Relaxed surfaces of GaP (F-43m)

Miller indices refer to the conventional cell with roughly a = 5.5 Å. A slab's termination, or an adsorbate's site, needn't be the most stable one. Unless it was free, the lattice is the bulk crystal's, which may come from another functional.

A (110) slab (4 Ga and 4 P atoms), relaxed in RPBE:
8
Lattice="3.9284 0 0 0 5.5555 0 0 0 19.8325" pbc="T T F"
P 1.964 1.396 6.756
Ga 0 0.254 7.413
Ga 1.964 2.645 8.819
P 0 4.039 8.978
P 1.964 1.261 10.855
Ga 0 5.423 11.014
Ga 1.964 3.031 12.42
P 0 4.174 13.077

A (110) slab with CO added as an adsorbate (1 C, 8 Ga, 1 O and 8 P atoms), relaxed in RPBE with the first 8 atoms held:
18
Lattice="3.9284 5.5555 0 -3.9284 5.5555 0 0 0 19.8325" pbc="T T F"
P -1.964 6.952 5.506
P 1.964 6.952 5.506
Ga 0 0.254 6.163
Ga 0 5.809 6.163
Ga -1.964 8.2 7.569
Ga 1.964 8.2 7.569
P 0 4.039 7.728
P 0 9.594 7.728
P -1.964 6.828 9.596
P 1.964 6.815 9.608
Ga -0.007 5.423 9.757
Ga 0.007 10.979 9.757
Ga -1.964 3.032 11.171
Ga 1.964 2.946 11.28
P -0.01 4.184 11.821
P 0.01 9.74 11.822
C -1.963 7.291 13.325
O -1.965 7.049 14.438
